Relaxed structures from a DFT study of interstitial H near the interface of amorphous HfO2 on amorphous InGaZn4O7

They can include metastable forms and reference structures, such as a clean host or a free molecule. Learned potentials proposed many of the starting structures, and made any amorphous part.

A periodic cell (Ga11HHf40In11O157Zn44, charge +1), relaxed in r2SCAN:
264
Lattice="11 0 0 0 11 0 0 0 26.5684" pbc="T T T"
O 4.441 8.558 0.131
O 10.93 7.159 0.595
O 2.919 6.507 0.71
In 1.22 2.586 0.894
O 6.785 8.958 0.939
O 9.688 9.509 0.881
Zn 0.105 10.801 1.026
Zn 7.336 7.086 1.117
O 1.906 10.011 1.129
O 6.146 5.543 1.306
Zn 5.842 1.787 1.401
Zn 2.885 8.403 1.442
O 1.241 4.55 1.494
O 5.145 10.961 1.495
In 7.972 10.52 1.624
O 10.728 1.536 2.048
Zn 4.413 6.017 2.004
Zn 3.285 0.118 2.061
Zn 10.111 7.939 2.21
O 7.698 1.445 2.346
O 2.501 1.869 2.439
O 5.293 3.261 2.501
Zn 5.52 9.141 2.519
O 8.834 4.121 2.689
Zn 6.848 4.352 2.71
Ga 9.194 2.355 2.835
O 8.38 7.26 2.799
O 4.203 7.821 2.88
Zn 1.439 5.221 3.25
O 3.42 5.431 3.627
O 7.007 9.963 3.594
Zn 0.916 1.851 3.739
In 3.663 3.205 3.707
O 0.064 6.526 3.67
O 10.23 9.197 3.909
O 3.911 10.63 3.942
In 8.989 5.716 4.134
Zn 5.726 0.258 4.354
O 1.664 3.542 4.433
O 9.907 1.887 4.546
O 2.15 8.38 4.547
Zn 8.168 8.72 4.506
O 7.027 4.894 4.617
Ga 3.575 7.058 4.623
Ga 0.366 7.974 4.778
Zn 10.111 10.948 4.751
O 4.981 2.087 5.005
O 1.226 0.315 5.093
Ga 2.709 10.057 5.148
Zn 6.316 3.381 5.494
O 8.236 7.204 5.684
O 5.019 7.405 5.708
Zn 1.01 4.71 5.922
O 10.009 4.975 5.87
Zn 9.526 3.088 6.139
Zn 6.487 6.16 6.107
O 8.847 10.379 6.106
O 2.351 6.119 6.257
O 5.968 10.869 6.356
Ga 1.151 1.373 6.647
O 0.06 7.955 6.581
O 7.729 2.433 6.729
Zn 5.338 9.006 6.745
Zn 4.643 1.331 6.754
Ga 7.648 0.513 6.928
O 0.435 3.022 6.93
O 5.32 4.526 6.887
O 3.274 9.523 6.859
In 9.438 6.59 7.337
O 2.824 1.153 7.39
Zn 10.173 9.586 7.385
Zn 3.678 5.321 7.482
Zn 1.958 7.679 7.557
O 0.05 0.334 7.701
O 7.607 5.536 7.977
O 6.33 8.36 8.34
In 6.557 3.67 8.426
O 5.208 2.033 8.492
Ga 2.654 10.481 8.456
O 7.676 0.284 8.741
Zn 0.628 3.905 8.728
O 10.676 5.593 8.734
O 3.466 6.92 8.842
O 9.382 8.401 8.758
O 1.434 9.122 8.82
O 2.59 4.168 8.884
Zn 3.3 2.378 9.209
Ga 0.223 0.945 9.443
Zn 4.622 8.371 9.444
Zn 5.733 0.562 9.615
In 6.729 6.474 9.614
O 4.184 10.267 9.582
O 2.029 0.795 9.823
O 10.665 2.618 9.822
In 7.693 9.362 9.801
O 5.333 4.91 10.03
In 10.938 8.958 10.315
Zn 8.26 1.37 10.425
O 7.359 3.136 10.408
In 3.278 5.528 10.449
O 10.088 10.893 10.38
Ga 10.277 5.933 10.472
O 8.424 6.134 10.885
O 6.043 8.016 10.853
O 4.068 2.111 11.035
O 6.892 0.005 11.091
O 0.541 7.127 11.073
Zn 5.568 3.37 11.365
In 3.324 0.001 11.522
O 8.93 8.882 11.503
Zn 8.413 4.279 11.641
O 10.415 4.569 11.729
Zn 10.771 2.644 11.781
O 1.581 9.813 11.922
O 2.287 4.607 12.082
O 3.707 6.904 12.094
Zn 2.066 7.974 12.173
Zn 9.41 10.643 12.243
O 9.081 1.615 12.291
Zn 2.747 2.682 12.404
Zn 8.3 7.398 12.551
Ga 5.164 7.96 12.571
O 4.702 9.75 12.585
Zn 6.372 10.791 12.939
O 1.02 1.844 12.985
Zn 0.573 5.459 13.067
O 5.145 4.022 13.167
O 6.542 7.031 13.416
O 3.716 0.958 13.457
O 8.187 4.117 13.572
Zn 3.49 5.139 13.612
Zn 1.048 10.887 13.692
O 6.545 1.623 13.785
O 1.393 7.131 13.778
Ga 8.274 2.285 13.864
O 9.55 6.679 13.884
O 10.213 9.991 13.872
Zn 6.484 5.09 13.983
Zn 10.75 8.14 14.314
O 7.158 9.594 14.276
O 2.963 3.226 14.406
O 10.948 4.289 14.644
Zn 4.08 10.277 14.597
Hf 4.813 2.244 14.679
O 4.517 8.219 14.726
O 2.187 9.745 14.888
Hf 1.15 2.714 14.999
O 9.319 1.537 15.182
Hf 9.291 5.27 15.342
O 3.12 5.772 15.442
Hf 2.579 7.728 15.418
Hf 8.738 10.345 15.355
Hf 6.506 7.848 15.516
O 0.983 0.878 15.617
O 7.273 5.9 15.614
O 4.768 0.694 16.023
O 5.133 3.778 16.039
O 8.466 8.358 16.104
O 0.642 7.971 16.153
O 8.224 3.771 16.253
O 7.531 0.479 16.532
O 10.234 10.025 16.618
O 1.864 3.32 16.831
Hf 1.305 10.284 16.861
O 5.388 6.556 17.023
O 5.876 9.1 17.004
Hf 3.418 4.64 17.115
O 9.826 6.036 17.134
Hf 8.751 2.061 17.225
O 2.898 8.762 17.203
Hf 6.62 4.713 17.379
Hf 10.074 8.052 17.435
Hf 5.854 0.063 17.659
O 1.963 0.681 18.096
O 10.283 3.514 18.079
Hf 4.478 7.917 18.188
O 10.177 1.036 18.309
O 7.264 2.856 18.339
O 2.994 6.212 18.339
Hf 0.938 2.294 18.53
O 4.909 4.247 18.507
O 0.305 9.398 18.642
O 7.703 5.82 18.771
O 8.749 8.648 18.92
O 7.526 0.276 18.991
O 4.757 9.857 18.982
O 5.097 1.467 19.219
Hf 9.595 5.097 19.191
O 2.342 3.767 19.262
O 0.335 6.843 19.36
Hf 9.388 10.587 19.563
O 5.631 7.384 19.839
Hf 4.217 3.2 20.09
Hf 1.881 5.655 20.096
Hf 7.235 1.963 20.304
Hf 7.678 7.624 20.271
Hf 1.073 8.736 20.345
O 8.669 3.626 20.387
O 0.674 1.971 20.547
O 2.417 10.273 20.582
Hf 4.38 10.932 20.575
O 10.977 4.652 20.748
O 2.764 7.561 20.665
O 9.012 1.1 20.844
O 9.03 6.386 20.944
O 5.928 3.377 21.119
O 10.914 10.318 21.069
O 3.641 5.022 21.161
O 3.375 1.627 21.253
O 8.385 9.492 21.3
O 6.205 0.47 21.411
Hf 10.034 2.717 21.564
Hf 4.719 7.348 21.67
Hf 1.618 0.667 21.866
O 4.736 9.402 21.925
O 6.747 7.933 22.142
O 10.987 7.983 22.076
O 1.437 5.924 22.352
Hf 10.275 5.868 22.468
O 7.914 2.504 22.681
O 5.766 5.845 22.657
Hf 6.67 9.99 22.677
O 10.867 1.149 22.945
Hf 9.918 9.842 22.854
Hf 6.61 4.041 22.968
O 1.858 3.311 23.078
Hf 3.09 4.744 23.126
O 1.708 9.746 23.081
O 10.365 3.908 23.212
O 8.333 5.461 23.441
O 3.561 7.124 23.391
Hf 1.574 7.744 23.439
O 4.69 3.455 23.627
O 8.326 10.859 23.572
O 8.887 8.231 23.783
O 2.326 1.016 23.886
Hf 7.149 7.043 24.095
O 5.794 0.583 24.172
Hf 0.586 2.429 24.452
O 0.043 6.705 24.528
O 6.128 8.869 24.485
Hf 7.812 1.486 24.665
Hf 4.203 1.76 24.732
O 10.815 9.67 24.768
Zn 9.205 4.113 24.901
O 7.244 3.566 24.976
O 2.632 5.418 25.035
O 9.593 2.09 25.118
Hf 1.877 10.398 25.145
O 5.642 6.088 25.253
O 2.176 8.321 25.289
Hf 3.933 7.084 25.512
O 2.513 2.854 25.739
H 2.768 3.799 25.688
Hf 9.859 8.106 25.66
O 3.762 10.954 25.696
O 0.097 4.058 25.781
O 8.203 6.995 25.922
O 0.835 0.941 26.074
Hf 5.628 10.107 26.068
O 7.321 0.353 26.31
O 5.167 2.547 26.281
Zn 5.952 4.367 26.261
Hf 1.089 5.726 26.425

A periodic cell (Ga11HHf40In11O157Zn44, charge +1), relaxed in r2SCAN:
264
Lattice="11 0 0 0 11 0 0 0 26.5684" pbc="T T T"
O 4.407 8.597 0.078
O 10.936 7.093 0.551
O 2.947 6.46 0.653
H 4.25 0.341 0.751
In 1.46 2.498 0.854
O 9.702 9.483 0.872
O 6.699 9.029 0.966
Zn 0.136 10.778 1.04
Zn 7.323 7.128 1.102
O 6.149 5.571 1.307
Zn 5.962 1.88 1.411
Zn 2.879 8.361 1.396
O 4.908 0.143 1.472
O 1.292 4.465 1.478
O 1.819 9.917 1.538
In 8.012 10.517 1.583
O 10.813 1.574 2.015
Zn 4.393 5.991 1.982
Zn 10.148 7.913 2.176
O 7.758 1.446 2.311
O 2.569 1.848 2.532
Zn 3.091 10.974 2.494
O 5.365 3.275 2.59
Zn 5.592 8.997 2.614
O 8.861 4.142 2.685
Zn 6.886 4.416 2.714
Ga 9.264 2.38 2.771
O 8.383 7.289 2.777
O 4.192 7.796 2.875
Zn 1.435 5.194 3.216
O 3.421 5.428 3.621
O 0.084 6.537 3.639
O 6.996 9.986 3.57
Zn 0.912 1.905 3.74
In 3.704 3.228 3.755
O 10.231 9.201 3.91
In 9.008 5.747 4.129
O 4 10.538 4.128
Zn 5.788 0.27 4.429
O 9.935 1.897 4.512
O 1.688 3.562 4.452
Zn 8.218 8.771 4.52
O 7.064 4.909 4.635
Ga 3.575 7.037 4.644
O 2.168 8.373 4.596
Zn 10.155 10.96 4.745
Ga 0.377 7.979 4.766
O 5.012 2.073 5.038
O 1.26 0.305 5.108
Ga 2.71 10.018 5.274
Zn 6.351 3.383 5.486
O 8.257 7.229 5.674
O 5.047 7.412 5.687
Zn 1.029 4.726 5.929
O 10.031 4.989 5.859
Zn 9.547 3.098 6.115
Zn 6.508 6.166 6.115
O 8.867 10.386 6.088
O 2.385 6.119 6.26
O 6.002 10.859 6.402
O 0.076 7.954 6.574
Ga 1.167 1.374 6.657
O 7.759 2.434 6.726
Zn 4.666 1.322 6.784
Zn 5.363 8.99 6.761
Ga 7.687 0.518 6.948
O 0.451 3.025 6.925
O 5.33 4.517 6.879
O 3.296 9.464 6.949
In 9.447 6.6 7.336
O 2.839 1.114 7.391
Zn 10.198 9.584 7.389
Zn 3.694 5.311 7.498
Zn 1.974 7.681 7.574
O 0.041 0.349 7.699
O 7.608 5.549 7.965
In 6.567 3.675 8.425
O 6.337 8.354 8.356
O 5.219 2.035 8.51
Ga 2.658 10.474 8.503
Zn 0.632 3.903 8.727
O 10.682 5.591 8.726
O 7.7 0.29 8.756
O 9.386 8.407 8.754
O 1.408 9.133 8.825
O 2.598 4.164 8.884
O 3.471 6.922 8.853
Zn 3.308 2.379 9.224
Ga 0.221 0.946 9.446
Zn 4.63 8.371 9.469
Zn 5.737 0.574 9.648
In 6.736 6.478 9.619
O 4.19 10.268 9.617
O 2.029 0.807 9.832
O 10.664 2.62 9.818
In 7.699 9.365 9.81
O 5.339 4.911 10.022
In 10.933 8.959 10.334
Zn 8.273 1.375 10.431
O 7.366 3.139 10.404
O 10.092 10.899 10.391
In 3.283 5.529 10.454
Ga 10.285 5.931 10.465
O 8.433 6.134 10.877
O 6.053 8.017 10.867
O 4.081 2.108 11.041
O 6.905 0.005 11.102
O 0.549 7.122 11.065
Zn 5.576 3.374 11.366
In 3.324 0.001 11.545
O 8.939 8.882 11.506
Zn 8.419 4.281 11.639
O 10.419 4.567 11.722
Zn 10.771 2.643 11.78
O 1.581 9.808 11.918
O 2.288 4.605 12.076
O 3.714 6.908 12.09
Zn 2.069 7.971 12.17
O 9.082 1.619 12.297
Zn 9.406 10.648 12.255
Zn 2.748 2.682 12.4
Zn 8.303 7.396 12.55
Ga 5.166 7.963 12.59
O 4.712 9.756 12.593
O 1.022 1.833 12.971
Zn 6.38 10.793 12.951
Zn 0.565 5.46 13.067
O 5.142 4.024 13.163
O 6.552 7.029 13.416
O 3.709 0.958 13.461
O 8.183 4.115 13.562
Zn 3.484 5.135 13.612
Zn 1.046 10.879 13.693
O 6.543 1.628 13.785
O 1.395 7.127 13.771
Ga 8.274 2.285 13.873
O 9.558 6.668 13.873
O 10.214 9.982 13.876
Zn 6.483 5.091 13.978
Zn 10.749 8.131 14.322
O 7.172 9.589 14.275
O 2.956 3.225 14.396
O 10.94 4.276 14.63
Zn 4.081 10.274 14.603
Hf 4.808 2.248 14.677
O 4.524 8.21 14.711
O 2.188 9.735 14.876
Hf 1.142 2.701 14.985
O 9.329 1.533 15.182
Hf 9.287 5.26 15.333
O 3.115 5.766 15.437
Hf 2.583 7.722 15.409
Hf 8.749 10.331 15.367
Hf 6.518 7.846 15.518
O 0.986 0.866 15.608
O 7.273 5.895 15.609
O 4.764 0.693 16.014
O 5.12 3.776 16.038
O 0.648 7.95 16.148
O 8.476 8.345 16.105
O 8.209 3.758 16.23
O 7.531 0.476 16.523
O 10.246 10.004 16.628
O 1.848 3.316 16.812
Hf 1.313 10.276 16.86
O 5.389 6.564 17.009
O 5.881 9.104 16.997
Hf 3.402 4.639 17.115
O 9.82 6.019 17.12
Hf 8.742 2.062 17.222
O 2.905 8.769 17.183
Hf 6.613 4.718 17.37
Hf 10.1 8.026 17.453
Hf 5.85 0.07 17.651
O 1.961 0.682 18.088
O 10.264 3.508 18.071
Hf 4.478 7.922 18.175
O 10.173 1.027 18.292
O 7.263 2.876 18.335
O 2.983 6.222 18.324
Hf 0.927 2.293 18.508
O 4.902 4.268 18.499
O 0.338 9.372 18.641
O 7.698 5.831 18.757
O 8.756 8.652 18.913
O 7.52 0.294 18.981
O 4.744 9.87 18.963
O 5.101 1.481 19.197
O 2.33 3.783 19.225
Hf 9.589 5.099 19.183
O 0.287 6.809 19.316
Hf 9.375 10.594 19.554
O 5.623 7.39 19.818
Hf 4.203 3.214 20.077
Hf 1.854 5.654 20.08
Hf 7.663 7.626 20.249
Hf 7.226 1.98 20.297
O 8.658 3.627 20.398
Hf 1.077 8.754 20.368
O 0.646 1.975 20.516
O 2.749 7.547 20.643
O 2.408 10.289 20.579
Hf 4.367 10.952 20.552
O 10.958 4.646 20.74
O 8.996 1.107 20.843
O 8.993 6.379 20.946
O 10.888 10.323 21.046
O 5.91 3.388 21.112
O 3.35 1.653 21.183
O 3.589 4.983 21.197
O 8.36 9.506 21.282
O 6.184 0.499 21.404
Hf 10.032 2.719 21.562
Hf 4.699 7.345 21.658
Hf 1.601 0.706 21.839
O 4.738 9.413 21.877
O 6.732 7.942 22.124
O 10.976 7.954 22.053
O 1.411 5.899 22.322
Hf 10.23 5.868 22.469
O 5.774 5.855 22.635
Hf 6.656 10.001 22.633
O 7.864 2.495 22.693
Hf 9.917 9.839 22.84
O 10.858 1.118 22.957
O 1.748 3.193 22.952
Hf 6.552 4.034 22.97
O 1.613 9.698 23.016
Hf 2.949 4.641 23.13
O 10.32 3.905 23.21
O 3.586 7.254 23.367
Hf 1.556 7.678 23.449
O 8.299 5.443 23.459
O 4.634 3.466 23.628
O 8.3 10.837 23.577
O 8.879 8.207 23.747
O 2.412 0.941 23.788
Hf 7.136 7.039 24.052
O 5.732 0.578 24.228
O 6.115 8.876 24.45
Hf 0.54 2.443 24.492
O 10.981 6.692 24.483
Hf 7.765 1.479 24.635
Hf 4.077 1.874 24.834
O 10.78 9.669 24.759
Zn 9.144 4.097 24.9
O 2.462 5.631 24.859
O 7.185 3.547 24.984
Hf 1.841 10.399 24.998
O 9.549 2.053 25.123
O 5.617 6.1 25.233
O 2.151 8.386 25.281
Hf 3.91 7.102 25.464
O 2.396 2.873 25.589
Hf 9.862 8.075 25.628
O 3.696 0.014 25.801
O 10.985 4.075 25.751
O 8.153 7.065 25.916
Hf 5.618 10.102 25.953
O 0.835 0.849 26.064
O 7.244 0.377 26.341
Zn 5.913 4.402 26.257
O 5.098 2.607 26.38
Hf 1.085 5.624 26.401

A periodic cell (Ga11HHf40In11O157Zn44, charge +1), relaxed in r2SCAN:
264
Lattice="11 0 0 0 11 0 0 0 26.5684" pbc="T T T"
O 4.38 8.624 0.148
O 10.943 7.148 0.562
In 1.267 2.636 0.737
O 2.928 6.504 0.66
O 6.796 8.949 0.87
O 9.74 9.509 0.877
Zn 7.353 7.079 1.109
Zn 0.177 10.79 1.066
H 3.737 2.369 1.237
Zn 6.096 1.738 1.338
O 6.161 5.534 1.338
Zn 2.84 8.39 1.45
O 1.247 4.549 1.47
O 5.201 10.961 1.523
O 1.864 10.001 1.554
In 8.007 10.465 1.586
O 3.034 2.115 1.912
Zn 4.433 6.094 1.948
Zn 3.353 0.089 2.076
O 10.982 1.607 2.118
Zn 10.173 7.939 2.189
O 7.918 1.392 2.303
Zn 5.558 9.124 2.454
O 5.578 3.109 2.612
O 8.954 4.138 2.671
Zn 6.973 4.383 2.699
Ga 9.332 2.379 2.805
O 8.432 7.257 2.778
O 4.227 7.843 2.889
Zn 1.537 5.223 3.192
O 3.509 5.423 3.591
O 7.027 9.946 3.572
In 3.87 3.252 3.707
O 0.156 6.518 3.658
Zn 0.872 1.909 3.86
O 10.263 9.18 3.91
O 3.895 10.793 3.986
In 9.079 5.729 4.124
Zn 5.765 0.25 4.35
O 1.839 3.468 4.338
Zn 8.2 8.706 4.477
O 9.936 1.889 4.556
O 7.133 4.889 4.625
Ga 3.633 7.05 4.629
O 2.212 8.384 4.564
Ga 0.426 7.977 4.764
Zn 10.128 10.93 4.75
O 1.243 0.322 5.095
O 5.061 2.098 5.054
Ga 2.74 10.069 5.149
Zn 6.425 3.371 5.492
O 8.309 7.203 5.67
O 5.087 7.4 5.698
O 10.103 4.971 5.848
Zn 1.102 4.693 5.868
Zn 6.557 6.153 6.102
O 8.887 10.369 6.115
Zn 9.573 3.104 6.157
O 2.435 6.096 6.197
O 6.015 10.859 6.352
O 0.128 7.948 6.573
Ga 1.196 1.354 6.669
O 7.797 2.428 6.749
Zn 5.385 8.999 6.741
Zn 4.69 1.319 6.768
Ga 7.693 0.504 6.937
O 0.524 3.032 6.879
O 5.379 4.526 6.871
O 3.311 9.511 6.857
In 9.494 6.593 7.331
O 2.868 1.132 7.396
Zn 10.23 9.579 7.389
Zn 3.739 5.319 7.476
Zn 2.011 7.694 7.534
O 0.055 0.358 7.705
O 7.657 5.537 7.964
O 6.364 8.353 8.337
In 6.59 3.672 8.426
O 5.244 2.031 8.5
Ga 2.693 10.473 8.463
O 7.698 0.279 8.749
Zn 0.677 3.906 8.703
O 10.711 5.581 8.722
O 3.486 6.925 8.814
O 9.42 8.4 8.751
O 1.443 9.139 8.8
O 2.636 4.17 8.862
Zn 3.335 2.38 9.212
Zn 4.654 8.364 9.444
Ga 0.251 0.947 9.454
Zn 5.754 0.563 9.635
In 6.764 6.477 9.6
O 4.212 10.259 9.588
O 2.058 0.796 9.824
O 10.712 2.631 9.804
In 7.722 9.359 9.801
O 5.357 4.919 10.014
In 10.965 8.966 10.321
Zn 8.27 1.369 10.432
O 7.378 3.14 10.406
In 3.297 5.536 10.438
O 10.107 10.903 10.385
Ga 10.305 5.93 10.459
O 6.07 8.014 10.848
O 8.453 6.139 10.87
O 4.092 2.113 11.036
O 0.572 7.123 11.045
O 6.916 -0.001 11.101
Zn 5.583 3.381 11.364
In 3.332 0 11.527
O 8.957 8.882 11.498
Zn 8.428 4.29 11.638
O 10.429 4.572 11.723
Zn 10.78 2.65 11.77
O 1.584 9.81 11.909
O 2.301 4.609 12.066
O 3.721 6.919 12.064
Zn 2.076 7.972 12.166
Zn 9.418 10.647 12.249
O 9.091 1.623 12.289
Zn 2.753 2.681 12.393
Zn 8.311 7.401 12.544
Ga 5.177 7.965 12.565
O 4.716 9.754 12.577
Zn 6.38 10.796 12.949
O 1.024 1.837 12.968
Zn 0.57 5.46 13.072
O 5.145 4.029 13.163
O 6.555 7.039 13.408
O 3.714 0.954 13.453
O 8.182 4.121 13.56
Zn 3.484 5.128 13.613
Zn 1.044 10.886 13.69
O 6.542 1.63 13.782
O 1.393 7.13 13.762
Ga 8.273 2.288 13.861
O 9.554 6.675 13.876
O 10.21 9.988 13.877
Zn 6.482 5.102 13.974
Zn 10.747 8.137 14.324
O 7.163 9.598 14.284
O 2.955 3.222 14.391
O 10.934 4.281 14.634
Zn 4.076 10.274 14.595
Hf 4.806 2.248 14.679
O 4.519 8.217 14.71
O 2.18 9.739 14.873
Hf 1.141 2.708 14.987
O 9.309 1.535 15.181
Hf 9.278 5.269 15.336
O 3.105 5.768 15.434
Hf 2.577 7.726 15.406
Hf 8.743 10.336 15.374
Hf 6.508 7.856 15.52
O 0.978 0.874 15.609
O 7.258 5.906 15.61
O 4.76 0.694 16.014
O 5.105 3.777 16.041
O 0.641 7.941 16.146
O 8.465 8.354 16.115
O 8.192 3.771 16.231
O 7.532 0.466 16.552
O 10.249 10.004 16.624
O 1.839 3.326 16.816
Hf 1.309 10.277 16.862
O 5.363 6.558 17.015
O 5.871 9.099 17.012
Hf 3.388 4.652 17.122
O 9.805 6.025 17.125
Hf 8.726 2.077 17.217
O 2.899 8.769 17.178
Hf 6.593 4.718 17.372
Hf 10.094 8.031 17.458
Hf 5.834 0.067 17.663
O 1.939 0.69 18.09
O 10.241 3.515 18.073
Hf 4.462 7.921 18.184
O 10.136 1.026 18.296
O 7.234 2.856 18.329
O 2.962 6.225 18.342
Hf 0.901 2.299 18.509
O 4.879 4.264 18.509
O 0.347 9.364 18.635
O 7.675 5.825 18.754
O 8.755 8.649 18.933
O 7.468 0.265 19.02
O 4.712 9.875 18.966
O 5.083 1.484 19.22
O 2.297 3.786 19.245
Hf 9.561 5.108 19.189
O 0.256 6.805 19.33
Hf 9.337 10.603 19.563
O 5.603 7.396 19.835
Hf 4.172 3.217 20.09
Hf 1.821 5.655 20.101
Hf 7.183 1.973 20.308
Hf 7.637 7.648 20.276
O 8.624 3.624 20.386
Hf 1.049 8.758 20.378
O 0.596 1.97 20.506
O 2.377 10.293 20.583
Hf 4.342 10.952 20.564
O 2.712 7.544 20.664
O 10.917 4.654 20.76
O 8.956 1.11 20.854
O 8.951 6.378 20.963
O 10.847 10.318 21.048
O 5.878 3.394 21.127
O 3.316 1.651 21.183
O 3.556 4.985 21.229
O 8.311 9.5 21.299
O 6.145 0.504 21.451
Hf 9.991 2.735 21.561
Hf 4.667 7.329 21.677
Hf 1.561 0.715 21.832
O 4.711 9.407 21.874
O 10.938 7.957 22.075
O 6.695 7.927 22.157
O 1.378 5.905 22.344
Hf 10.191 5.883 22.487
O 7.843 2.518 22.706
O 5.715 5.851 22.694
Hf 6.597 9.98 22.678
Hf 9.869 9.839 22.844
O 10.805 1.117 22.949
O 1.673 3.188 22.864
Hf 6.499 4.029 22.996
O 1.587 9.713 23.019
O 10.284 3.918 23.228
Hf 2.892 4.607 23.153
O 3.568 7.341 23.384
O 8.248 5.432 23.488
Hf 1.535 7.693 23.461
O 4.578 3.441 23.639
O 8.254 10.836 23.591
O 2.348 0.976 23.789
O 8.829 8.214 23.772
Hf 7.086 7.044 24.106
O 5.69 0.618 24.291
Hf 0.494 2.463 24.437
O 10.955 6.701 24.511
O 6.05 8.881 24.504
Hf 7.743 1.486 24.633
O 2.455 5.688 24.846
O 10.734 9.68 24.751
Hf 4.013 1.857 24.86
Zn 9.09 4.123 24.92
O 7.083 3.515 25.016
Hf 1.79 10.422 25.001
O 9.513 2.108 25.13
O 5.576 6.109 25.297
O 2.103 8.409 25.302
O 2.334 2.944 25.495
Hf 3.901 7.176 25.468
Hf 9.829 8.09 25.644
O 3.619 0.007 25.792
O 10.971 4.087 25.788
O 8.183 6.969 25.916
O 0.774 0.889 26.058
Hf 5.542 10.185 26.051
Zn 5.83 4.376 26.295
O 7.229 0.462 26.377
Hf 1.072 5.695 26.376
O 4.906 2.622 26.513
